Relaxed structures from a DFT study of the aqueous equilibrium [Ti(OH)4(H2O)2] + NO3⁻ + H⁺ ⇌ [TiO(NO3)(OH)(H2O)3] + H2O; ligand, in any protonation state: nitrate

They can include metastable forms and fragments. Learned potentials proposed many of the starting structures.

A dissolved species (5 H, 1 N, 7 O and 1 Ti atoms, singlet), relaxed in B3LYP-D4 in a continuum of water:
14
pbc="F F F"
Ti 0.139 -0.568 0.358
O 0.545 2.049 0.02
N 1.74 1.704 0.005
O 1.976 0.438 0.125
O 2.672 2.482 -0.115
O -1.971 -0.64 0.152
O 0.661 -2.116 0.327
O -0.048 -0.19 -1.758
O -0.1 -0.085 2.129
H 0.097 -0.704 2.849
H -0.268 -0.943 -2.332
H -2.491 -0.91 0.928
H -2.369 -1.076 -0.62
H -0.584 0.559 -2.069

A dissolved species (7 H, 1 N, 8 O and 1 Ti atoms, singlet), relaxed in B3LYP-D4 in a continuum of water:
17
pbc="F F F"
Ti -0.724 -0.411 -0.365
O -0.134 1.1 1.23
N 0.755 1.101 2.139
O 0.601 1.825 3.124
O 1.769 0.38 2.016
O -0.79 -1.661 0.941
O -0.804 -1.401 -1.89
O -2.384 0.324 -0.256
O -0.169 1.328 -1.591
O 1.455 -0.577 -0.454
H -0.462 2.194 -1.263
H -0.547 -2.337 -1.924
H 0.782 1.415 -1.765
H -2.873 0.743 -0.982
H 1.781 -1.47 -0.649
H 1.807 -0.327 0.437
H -0.063 -2.225 1.252

A dissolved species (3 H, 1 N, 6 O and 1 Ti atoms, singlet), relaxed in B3LYP-D4 in a continuum of water:
11
pbc="F F F"
Ti 0.373 0.149 -0.388
O -1.344 0.014 0.908
N -0.944 -1.027 1.546
O -1.574 -1.541 2.431
O 0.185 -1.445 1.137
O -0.43 1.559 -1.123
O 1.961 0.71 0.25
O 0.676 -1.04 -1.708
H -1.26 2.04 -0.97
H 2.164 1.636 0.469
H 0.191 -1.055 -2.552

A dissolved species (5 H, 1 N, 7 O and 1 Ti atoms, singlet), relaxed in B3LYP-D4 in a continuum of water:
14
pbc="F F F"
Ti 0.151 -0.661 0.332
O 0.472 1.975 0.153
N 1.68 1.675 0.155
O 1.96 0.413 0.212
O 2.584 2.492 0.106
O -1.949 -0.817 0.093
O 0.713 -2.19 0.211
O 0.025 -0.185 -1.772
O -0.13 -0.302 2.127
H 0.071 -0.962 2.808
H -0.498 0.579 -2.067
H -2.386 -0.651 -0.759
H -2.523 -0.454 0.788
H -0.172 -0.91 -2.389

A dissolved species (7 H, 1 N, 8 O and 1 Ti atoms, singlet), relaxed in B3LYP-D4 in a continuum of water:
17
pbc="F F F"
Ti -0.14 0.988 -0.393
O 0.547 -0.918 1.093
N 1.347 -1.876 0.926
O 1.921 -2.023 -0.185
O 1.566 -2.668 1.849
O 1.053 -0.079 -1.734
O -0.823 2.054 -1.432
O -1.355 1.36 1.326
O 1.289 1.843 0.426
O -1.587 -0.615 -0.741
H -2.509 -0.362 -0.909
H -2.278 1.056 1.303
H 1.447 -0.879 -1.278
H -1.614 -1.34 -0.095
H -0.996 1.076 2.184
H 0.636 -0.386 -2.555
H 1.495 2.767 0.216

A dissolved species (7 H, 1 N, 8 O and 1 Ti atoms, singlet), relaxed in B3LYP-D4 in a continuum of water:
17
pbc="F F F"
Ti -0.382 0.001 -0.834
O -0.278 0.735 1.285
N -0.98 0.463 2.311
O -0.918 1.207 3.289
O -1.709 -0.552 2.311
O -0.948 -1.811 0.089
O -1.892 0.566 -1.143
O 1.823 -0.614 -0.052
O 0.202 -0.825 -2.386
O 0.615 1.845 -1.16
H -1.317 -1.588 0.983
H -0.229 -2.449 0.234
H 2.162 -0.137 0.722
H 2.529 -0.565 -0.715
H -0.371 -0.875 -3.167
H 0.158 2.665 -0.909
H 1.535 1.935 -0.857

A dissolved species (7 H, 1 N, 8 O and 1 Ti atoms, singlet), relaxed in B3LYP-D4 in a continuum of water:
17
pbc="F F F"
Ti 0.795 -0.542 -0.225
O -0.049 1.127 0.961
N 0.041 2.393 0.848
O -0.28 3.097 1.804
O 0.442 2.891 -0.225
O 0.484 0.776 -1.846
O -1.622 -0.808 -0.387
O 0.441 -1.579 1.591
O 0.876 -2.049 -1.311
O 2.375 -0.198 0.062
H -2.135 -0.276 0.241
H 0.047 -2.425 -1.648
H -0.344 0.645 -2.337
H 0.907 -1.283 2.39
H -1.958 -1.713 -0.29
H -0.479 -1.755 1.853
H 0.458 1.698 -1.481

A dissolved species (5 H, 1 N, 7 O and 1 Ti atoms, singlet), relaxed in B3LYP-D4 in a continuum of water:
14
pbc="F F F"
Ti 0.175 0.648 -0.484
O 0.068 -1.318 0.309
N 0.419 -1.86 1.421
O 0.693 -1.138 2.395
O 0.462 -3.083 1.48
O 1.751 1.048 -0.646
O -0.14 -0.467 -2.254
O -0.154 1.244 1.501
O -0.921 1.984 -1.124
H 0.199 -1.377 -2.309
H -1.066 1.481 1.74
H -0.576 2.802 -1.514
H -1.038 -0.483 -2.628
H 0.128 0.519 2.113

A dissolved species with 12 outer waters (31 H, 1 N, 20 O and 1 Ti atoms, singlet), relaxed in B3LYP-D4 in a continuum of water:
53
pbc="F F F"
Ti -1.043 -0.002 -0.033
O -0.936 1.855 1.708
N -0.564 1.674 2.903
O -1.148 2.242 3.827
O 0.412 0.913 3.13
O -1.278 -1.109 1.38
O -0.807 -1.258 -1.346
O -2.716 0.647 -0.235
O -0.339 1.523 -1.292
O 1.069 0.155 0.614
H -0.942 2.169 -1.756
H -0.867 -2.227 -1.102
H 0.543 1.537 -1.742
H -3.154 0.822 -1.107
H 1.627 -0.655 0.458
H 1.022 0.294 1.59
H -0.61 -1.818 1.584
O 2.51 -2.014 -0.021
H 2.362 -1.822 -0.986
H 3.464 -1.942 0.13
O 0.527 -3.113 1.646
H 0.791 -3.261 2.589
H 1.321 -2.794 1.169
O -2.015 3.211 -2.482
H -2.724 2.56 -2.699
H -1.691 3.533 -3.337
O -3.697 1.091 -2.744
H -4.625 0.985 -3.002
H -3.183 0.379 -3.212
O -2.083 -0.83 -3.737
H -1.428 -0.489 -4.365
H -1.576 -0.999 -2.905
O 0.502 4.125 0.58
H -0.072 3.405 0.908
H 0.094 4.393 -0.257
O 2.692 2.421 0.105
H 2.212 1.602 0.351
H 2.011 3.118 0.241
O 1.743 -1.238 -2.496
H 0.809 -1.232 -2.189
H 1.98 -0.286 -2.528
O -0.955 -3.817 -0.569
H -0.448 -3.754 0.272
H -0.446 -4.422 -1.129
O 1.089 -3.38 4.294
H 0.786 -2.511 4.661
H 2.035 -3.426 4.501
O 2.139 1.542 -2.399
H 2.519 1.966 -1.587
H 2.311 2.149 -3.135
O 0.092 -0.991 5.195
H 0.221 -0.275 4.538
H 0.468 -0.646 6.019

A dissolved species with 12 outer waters (31 H, 1 N, 20 O and 1 Ti atoms, singlet), relaxed in B3LYP-D4 in a continuum of water:
53
pbc="F F F"
Ti -0.19 -1.002 0.501
O 0.247 0.208 2.721
N 1.211 0.931 3.074
O 1.028 1.826 3.922
O 2.348 0.757 2.582
O 0.081 -2.506 1.474
O -0.388 -1.691 -1.163
O -1.94 -0.617 0.982
O -0.032 0.984 -0.121
O 1.923 -0.697 0.351
H -0.657 1.709 0.169
H -0.429 -2.69 -1.289
H 0.825 1.432 -0.385
H -2.546 -0.504 0.213
H 2.518 -1.437 0.071
H 2.289 -0.252 1.152
H 0.719 -3.22 1.228
O -1.549 2.965 3.344
H -2.168 2.2 3.294
H -0.701 2.58 3.641
O -0.381 -4.327 -1.396
H 0.376 -4.521 -0.792
H -0.089 -4.617 -2.273
O 1.696 -4.431 0.397
H 2.404 -3.91 -0.053
H 2.127 -5.195 0.808
O 1.804 -1.47 -2.855
H 1.58 -1.946 -3.669
H 0.979 -1.476 -2.312
O 0.274 4.519 -0.892
H -0.122 4.773 -1.74
H -0.447 4.06 -0.399
O -4.196 2.249 0.523
H -4.359 1.576 -0.157
H -4.035 1.735 1.348
O -1.54 3.045 0.595
H -2.491 2.832 0.436
H -1.468 3.109 1.581
O -3.065 -0.6 -1.611
H -2.175 -0.975 -1.764
H -3.034 0.276 -2.023
O 2.067 2.387 -0.897
H 1.528 3.2 -1.03
H 2.265 2.028 -1.795
O -3.28 0.885 2.765
H -3.787 0.336 3.382
H -2.748 0.257 2.208
O 3.292 -2.654 -0.891
H 2.887 -2.321 -1.73
H 4.253 -2.619 -1.012
O 2.639 1.135 -3.291
H 2.317 0.209 -3.172
H 2.139 1.477 -4.048

A dissolved species with 12 outer waters (31 H, 1 N, 20 O and 1 Ti atoms, singlet), relaxed in B3LYP-D4 in a continuum of water:
53
pbc="F F F"
Ti -0.875 -1.106 -0.397
O -0.91 -2.54 1.315
N -1.64 -3.569 1.518
O -1.659 -4.062 2.646
O -2.303 -4.049 0.58
O -1.132 -2.863 -1.571
O -2.483 -0.73 -0.408
O 1.466 -1.911 -0.179
O -0.15 -0.146 -1.816
O -0.336 0.205 1.084
H -1.662 -3.487 -1.023
H -0.283 -3.343 -1.812
H 1.715 -2.061 0.766
H 2.053 -1.208 -0.533
H -0.732 0.31 -2.466
H -0.649 1.14 0.927
H 0.54 0.255 1.572
O -1.729 2.79 3.277
H -1.689 2.814 2.293
H -2.176 3.61 3.534
O -1.981 0.846 -3.635
H -1.688 1.182 -4.495
H -2.284 -0.084 -3.79
O 2.456 0.286 -1.564
H 1.485 0.237 -1.787
H 2.938 0.195 -2.399
O -3.132 1.802 -1.247
H -3.044 0.886 -0.892
H -2.778 1.702 -2.155
O 1.229 -3.976 -1.912
H 1.536 -3.28 -1.28
H 1.678 -3.783 -2.75
O 1.73 -2.252 2.53
H 1.807 -1.283 2.685
H 0.77 -2.414 2.484
O 3.354 1.728 0.536
H 4.323 1.738 0.515
H 3.067 1.254 -0.287
O -1.297 2.635 0.557
H -1.961 2.446 -0.161
H -0.652 3.253 0.181
O -2.696 -1.797 -3.719
H -2.505 -2.289 -4.531
H -2.14 -2.217 -3.029
O 1.029 2.798 3.699
H 0.047 2.815 3.613
H 1.353 3.32 2.929
O 1.875 0.499 2.494
H 2.512 0.885 1.847
H 1.576 1.268 3.045
O 2.084 4.021 1.42
H 2.529 3.239 1.018
H 1.417 4.293 0.771

A dissolved species with 12 outer waters (31 H, 1 N, 20 O and 1 Ti atoms, singlet), relaxed in B3LYP-D4 in a continuum of water:
53
pbc="F F F"
Ti -1.384 -0.302 -0.356
O -1.612 -0.268 1.965
N -2.501 -0.785 2.717
O -2.519 -0.482 3.911
O -3.328 -1.584 2.235
O -2.241 -2.189 -0.163
O -2.794 0.529 -0.62
O 0.581 -1.407 0.483
O -0.715 -0.645 -2.077
O -0.283 1.354 0.063
H -2.775 -2.206 0.665
H -1.683 -3.03 -0.181
H 1.327 -0.876 0.855
H 0.935 -1.959 -0.252
H -1.321 -0.393 -2.806
H -0.787 2.199 0.13
H 0.687 1.536 -0.128
O -2.256 3.174 0.367
H -2.403 3.869 -0.293
H -2.75 2.393 0.038
O 2.248 1.751 -0.453
H 2.239 1.251 -1.305
H 2.568 1.14 0.25
O 1.811 4.317 0.507
H 2.003 3.459 0.067
H 1.512 4.903 -0.205
O 1.781 0.339 -2.749
H 1.682 0.891 -3.54
H 0.869 0.014 -2.536
O -2.986 0.379 -3.484
H -2.849 1.239 -3.909
H -3.126 0.587 -2.537
O 3.227 -1.984 -3.031
H 3.987 -1.95 -2.43
H 2.81 -1.09 -2.969
O 0.912 -2.907 -1.822
H 1.776 -2.72 -2.257
H 0.309 -2.193 -2.125
O -0.764 -4.373 -0.17
H -0.049 -4.04 -0.755
H -0.422 -4.244 0.743
O -0.177 3.774 2.362
H -0.978 3.619 1.829
H 0.517 4.001 1.696
O 0.502 1.225 3.232
H -0.244 0.694 2.888
H 0.29 2.147 2.943
O -0.033 -3.376 2.324
H 0.219 -2.599 1.771
H 0.781 -3.635 2.781
O 2.453 0.141 1.72
H 3.146 -0.262 2.264
H 1.81 0.575 2.348
